Relaxed crystal structures

Li5Mn3O8 (C2/m), relaxed in r2SCAN+U+rVV10:
{"group": "C2/m", "cell": {"a": 10.101, "b": 5.636, "c": 5.1, "beta": 112.09}, "sites": [["Li", "2a", 0, 0, 0], ["Li", "4e", 0.25, 0.25, 0], ["Li", "4i", 0.2461, 0, 0.4886], ["Mn", "2b", 0, 0.5, 0], ["Mn", "4h", 0, 0.2471, 0.5], ["O", "4i", 0.1171, 0, 0.72], ["O", "4i", 0.3799, 0, 0.2751], ["O", "8j", 0.1066, 0.2588, 0.261]]}

LiMnO2 (Pmmn), relaxed in r2SCAN+U+rVV10:
{"group": "Pmmn", "origin": 2, "cell": {"a": 2.806, "b": 4.539, "c": 5.713}, "sites": [["Li", "2a", 0.25, 0.25, 0.117], ["Mn", "2a", 0.25, 0.25, 0.6359], ["O", "2b", 0.25, 0.75, 0.1391], ["O", "2b", 0.25, 0.75, 0.6005]]}

KLiMn2O4 (C2/m), relaxed in r2SCAN+U+rVV10:
{"group": "C2/m", "cell": {"a": 5.676, "b": 2.857, "c": 10.78, "beta": 94.92}, "sites": [["Li", "2a", 0, 0, 0], ["K", "2d", 0.5, 0, 0.5], ["Mn", "4i", 0.7614, 0, 0.2203], ["O", "4i", 0.3711, 0, 0.1189], ["O", "4i", 0.1524, 0, 0.3212]]}

MnGaO3 (C2/m), relaxed in r2SCAN+U+rVV10:
{"group": "C2/m", "cell": {"a": 13.245, "b": 2.969, "c": 5.677, "beta": 101.5}, "sites": [["Ga", "4i", 0.0872, 0, 0.7912], ["Mn", "4i", 0.3441, 0, 0.6817], ["O", "4i", 0.1635, 0, 0.1037], ["O", "4i", 0.4922, 0, 0.2493], ["O", "4i", 0.8327, 0, 0.4472]]}

KLiMn2O4 (P21/m), relaxed in r2SCAN+U+rVV10:
{"group": "P2_1/m", "cell": {"a": 4.918, "b": 2.84, "c": 12.699, "beta": 90.13}, "sites": [["Li", "2e", 0.2844, 0.25, 0.0535], ["K", "2e", 0.7493, 0.75, 0.4337], ["Mn", "2e", 0.7515, 0.75, 0.1611], ["Mn", "2e", 0.243, 0.25, 0.2809], ["O", "2e", 0.7295, 0.25, 0.0609], ["O", "2e", 0.2584, 0.75, 0.1775], ["O", "2e", 0.7717, 0.25, 0.2633], ["O", "2e", 0.25, 0.75, 0.3824]]}

KLiMn2O4 (C2/m), relaxed in r2SCAN+U+rVV10:
{"group": "C2/m", "cell": {"a": 25.671, "b": 2.86, "c": 5.017, "beta": 90.02}, "sites": [["Li", "4i", 0.0356, 0, 0.3101], ["K", "4i", 0.7173, 0, 0.7492], ["Mn", "4i", 0.5837, 0, 0.7615], ["Mn", "4i", 0.1425, 0, 0.2382], ["O", "4i", 0.0364, 0, 0.7211], ["O", "4i", 0.5911, 0, 0.261], ["O", "4i", 0.1342, 0, 0.7927], ["O", "4i", 0.6923, 0, 0.2517]]}

KLiMn2O4 (Pmn21), relaxed in r2SCAN+U+rVV10:
{"group": "Pmn2_1", "cell": {"a": 2.837, "b": 12.66, "c": 4.962}, "sites": [["Li", "2a", 0, 0.0528, 0.29], ["K", "2a", 0, 0.5668, 0.2361], ["Mn", "2a", 0, 0.8393, 0.2369], ["Mn", "2a", 0, 0.281, 0.2298], ["O", "2a", 0, 0.06, 0.7138], ["O", "2a", 0, 0.8221, 0.7606], ["O", "2a", 0, 0.2624, 0.7718], ["O", "2a", 0, 0.6169, 0.7371]]}

KLiMn2O4 (Cmcm), relaxed in r2SCAN+U+rVV10:
{"group": "Cmcm", "cell": {"a": 2.856, "b": 5.671, "c": 21.474}, "sites": [["Li", "4a", 0, 0, 0], ["K", "4c", 0, 0.4187, 0.25], ["Mn", "8f", 0, 0.7251, 0.1102], ["O", "8f", 0, 0.3514, 0.0595], ["O", "8f", 0, 0.0995, 0.1607]]}

KLiMn2O4 (Immm), relaxed in r2SCAN+U+rVV10:
{"group": "Immm", "cell": {"a": 2.831, "b": 5.153, "c": 12.585}, "sites": [["Li", "2a", 0, 0, 0], ["K", "2c", 0.5, 0.5, 0], ["Mn", "4i", 0, 0, 0.2075], ["O", "4j", 0.5, 0, 0.1046], ["O", "4j", 0.5, 0, 0.3083]]}
